Relaxed structures: Re(0001) on N-ended MoN(11−20) (δ-MoN structure)

The metal film is strained to fit the substrate, and the learned potential PET-MAD placed it. DFT then relaxed the substrate's upper half and the film's two nearest planes, with the rest of the film rigid.

The interface (24 Mo, 24 N and 32 Re atoms), relaxed in r2SCAN+rVV10:
80
Lattice="0 -5.6299 0 9.9133 0 0 0 0 26.8506" pbc="T T F"
N 1.543 -4.289 5.5
N 6.487 -4.289 5.532
N 3.425 -1.473 5.532
N 8.369 -1.473 5.5
Mo 0.164 -2.909 5.664
Mo 5.072 -2.859 5.676
Mo 9.75 -0.094 5.665
Mo 4.842 -0.044 5.676
Mo 2.514 -5.617 6.649
Mo 7.398 -2.8 6.65
N 4.072 -4.188 6.888
N 9.051 -4.133 6.86
Mo 2.448 -2.816 6.882
N 5.84 -1.372 6.889
N 0.861 -1.318 6.861
Mo 7.464 -0.001 6.88
Mo 9.777 -5.621 8.288
N 1.652 -4.354 8.288
N 6.608 -4.176 8.288
Mo 0.136 -2.806 8.288
Mo 4.957 -2.835 8.288
N 8.261 -1.539 8.288
N 3.305 -1.361 8.288
Mo 4.957 -0.02 8.288
Mo 7.503 -5.621 9.601
Mo 2.41 -2.806 9.601
N 4.123 -4.157 9.732
N 9.132 -4.162 9.737
Mo 7.314 -2.804 9.739
N 5.79 -1.365 9.739
Mo 2.581 -5.612 9.762
N 0.775 -1.334 9.781
Mo 4.858 -5.614 11.137
N 6.635 -4.333 11.1
N 3.305 -1.515 11.149
Mo 0.046 -5.469 11.193
Mo 5.083 -2.804 11.163
Mo 9.862 -2.777 11.159
Mo 2.525 -2.961 12.449
Mo 7.535 -0.166 12.419
Mo 7.341 -2.848 12.484
Mo 2.491 -0.05 12.467
N 4.042 -4.289 12.578
N 0.85 -4.063 12.582
N 9.003 -1.552 12.592
N 5.843 -1.327 12.564
N 1.811 -1.549 13.732
N 6.807 -4.411 13.755
Re 3.602 -4.449 14.647
Re 8.581 -1.624 14.658
Re 0.996 -3.17 14.775
Re 5.938 -0.355 14.789
Re 8.507 -4.424 14.859
Re 5.964 -3.002 14.924
Re 3.538 -1.602 14.862
Re 1.008 -0.191 14.934
Re 1.896 -4.408 16.911
Re 6.827 -4.442 16.928
Re 4.311 -3.06 16.94
Re 9.298 -2.983 16.913
Re 1.871 -1.622 16.935
Re 6.852 -1.603 16.904
Re 4.341 -0.164 16.913
Re 9.262 -0.248 16.942
Re 3.505 -4.439 19.141
Re 8.461 -4.439 19.141
Re 1.026 -3.031 19.141
Re 5.983 -3.031 19.141
Re 3.505 -1.624 19.141
Re 8.461 -1.624 19.141
Re 1.026 -0.216 19.141
Re 5.983 -0.216 19.141
Re 1.852 -4.439 21.366
Re 6.809 -4.439 21.366
Re 4.331 -3.031 21.366
Re 9.287 -3.031 21.366
Re 1.852 -1.624 21.366
Re 6.809 -1.624 21.366
Re 4.331 -0.216 21.366
Re 9.287 -0.216 21.366

The substrate's slab alone (24 Mo and 24 N atoms), relaxed in r2SCAN+rVV10:
48
Lattice="0 -5.6299 0 9.9133 0 0 0 0 26.8506" pbc="T T F"
N 1.543 -4.289 5.5
N 6.487 -4.289 5.532
N 3.425 -1.473 5.532
N 8.369 -1.473 5.5
Mo 0.164 -2.909 5.664
Mo 5.072 -2.859 5.676
Mo 9.75 -0.094 5.665
Mo 4.842 -0.044 5.676
Mo 2.514 -5.617 6.649
Mo 7.398 -2.8 6.65
N 4.072 -4.188 6.888
N 9.051 -4.133 6.86
Mo 2.448 -2.816 6.882
N 5.84 -1.372 6.889
N 0.861 -1.318 6.861
Mo 7.464 -0.001 6.88
Mo 9.777 -5.621 8.288
N 1.652 -4.354 8.288
N 6.608 -4.176 8.288
Mo 0.136 -2.806 8.288
Mo 4.957 -2.835 8.288
N 8.261 -1.539 8.288
N 3.305 -1.361 8.288
Mo 4.957 -0.02 8.288
Mo 7.503 -5.621 9.601
Mo 2.41 -2.806 9.601
N 4.139 -4.174 9.745
N 5.775 -1.36 9.745
Mo 2.595 -5.625 9.762
N 9.151 -4.188 9.776
Mo 7.318 -2.81 9.761
N 0.763 -1.372 9.776
N 6.638 -4.321 11.148
N 3.276 -1.507 11.148
Mo 0.042 -5.607 11.199
Mo 4.801 -5.565 11.221
Mo 5.114 -2.75 11.223
Mo 9.873 -2.796 11.2
N 0.992 -4.233 12.443
N 8.924 -1.418 12.44
N 3.951 -4.157 12.51
Mo 2.442 -2.831 12.482
Mo 7.405 -2.824 12.496
N 5.964 -1.343 12.51
Mo 2.511 -0.008 12.497
Mo 7.473 -0.017 12.481
N 7.582 -4.263 13.701
N 2.334 -1.447 13.701

The strained film alone (32 Re atoms), relaxed in r2SCAN+rVV10:
32
Lattice="0 -5.6299 0 9.9133 0 0 0 0 26.8506" pbc="T T F"
Re 3.712 -4.859 15.833
Re 8.669 -4.859 15.833
Re 1.234 -3.452 15.833
Re 6.19 -3.452 15.833
Re 3.712 -2.045 15.833
Re 8.669 -2.045 15.833
Re 1.234 -0.637 15.833
Re 6.19 -0.637 15.833
Re 2.069 -4.86 17.881
Re 7.025 -4.86 17.881
Re 4.547 -3.453 17.881
Re 9.504 -3.453 17.881
Re 2.069 -2.045 17.881
Re 7.025 -2.045 17.881
Re 4.547 -0.638 17.881
Re 9.504 -0.638 17.881
Re 3.716 -4.86 20.115
Re 8.672 -4.86 20.115
Re 1.237 -3.452 20.115
Re 6.194 -3.452 20.115
Re 3.716 -2.045 20.115
Re 8.672 -2.045 20.115
Re 1.237 -0.637 20.115
Re 6.194 -0.637 20.115
Re 2.063 -4.86 22.34
Re 7.02 -4.86 22.34
Re 4.542 -3.452 22.34
Re 9.498 -3.452 22.34
Re 2.063 -2.045 22.34
Re 7.02 -2.045 22.34
Re 4.542 -0.637 22.34
Re 9.498 -0.637 22.34
